Relaxed structures from a DFT study of the aqueous cleavage of the Ge-O bond of Ge(OH)3-OH by H2O2 (keeping its O-O bond); 3 further explicit waters

They can include metastable forms and fragments. Learned potentials proposed many of the starting structures.

The reactants' complex (1 Ge, 12 H and 9 O atoms, singlet), relaxed in B3LYP-D4 in a continuum of water:
22
pbc="F F F"
O -0.389 -1.571 2.038
Ge 0.284 0.04 1.79
O -0.921 1.03 0.922
O 0.527 0.581 3.465
O 1.84 0.062 0.942
O -2.067 -0.15 -1.222
O -0.943 -0.759 -1.884
O -0.66 -2.958 -0.333
O 0.311 3.025 -0.407
O 1.306 0.788 -1.639
H -0.487 -2.081 1.198
H -0.512 1.837 0.499
H 0.914 1.471 3.514
H -1.427 -3.554 -0.352
H -1.652 0.286 -0.427
H -0.82 -1.608 -1.379
H 1.907 0.651 -2.386
H 0.104 -3.521 -0.536
H -0.285 3.539 -0.973
H 0.729 2.361 -1.003
H 0.509 0.229 -1.813
H 1.732 0.301 -0.014

The products' complex (1 Ge, 12 H and 9 O atoms, singlet), relaxed in B3LYP-D4 in a continuum of water:
22
pbc="F F F"
O -0.562 -2.343 -0.239
Ge -0.474 -1.503 1.305
O -0.383 -2.687 2.615
O -1.825 -0.46 1.738
O -0.802 -0.456 -2.127
O 2.11 -0.982 0.688
O 0.971 -0.376 1.349
O 0.618 2.149 0.249
O -1.939 1.359 -0.293
O 1.786 0.467 -1.594
H -0.662 -1.692 -0.995
H 0.216 -3.425 2.413
H -1.967 0.236 1.043
H 0.121 -0.12 -2.104
H 2.085 -0.528 -0.199
H 0.779 1.364 0.82
H -1.102 1.85 -0.109
H 0.923 2.918 0.753
H -1.308 0.208 -1.609
H -2.634 2.027 -0.393
H 2.516 0.699 -2.188
H 1.533 1.293 -1.125

An intermediate (1 Ge, 12 H and 9 O atoms, singlet), relaxed in B3LYP-D4 in a continuum of water:
22
pbc="F F F"
O -1.339 -0.487 0.792
Ge 0.081 -1.416 0.142
O 0.047 -3.113 -0.489
O 1.674 -0.528 0.12
O -0.375 -0.792 -1.581
O 0.44 -2.196 1.887
O 0.17 -1.266 2.966
O -0.398 1.667 -1.897
O 1.888 2.025 -0.746
O -2.145 1.961 -0.019
H -1.277 -0.504 1.765
H 0.207 -3.752 0.224
H 2.188 -0.743 0.914
H 0.11 -1.263 -2.276
H -0.378 0.598 -1.827
H 1.004 -0.769 3.051
H -1.122 1.919 -1.225
H 0.489 1.944 -1.476
H 1.876 1.112 -0.354
H 1.864 2.632 0.01
H -1.932 1.051 0.323
H -3.071 1.922 -0.306

An intermediate (1 Ge, 12 H and 9 O atoms, singlet), relaxed in B3LYP-D4 in a continuum of water:
22
pbc="F F F"
O -2.095 0.092 0.266
Ge -0.763 -1.077 -0.021
O -1.026 -2.757 -0.603
O 0.884 -0.37 -0.192
O -1.092 -0.608 -1.98
O -0.611 -1.695 1.762
O -0.577 -0.582 2.694
O -1.006 1.916 -2.556
O 1.001 2.296 -0.792
O 2.136 -0.333 2.308
H -2.185 0.234 1.223
H -0.975 -3.387 0.134
H 1.388 -0.434 0.651
H -0.498 -1.058 -2.603
H -1.079 0.384 -2.215
H 0.393 -0.398 2.744
H -1.806 2.375 -2.254
H -0.284 2.201 -1.935
H 1.858 2.475 -1.207
H 1.016 1.331 -0.567
H 2.683 -1.072 2.618
H 2.64 0.468 2.523
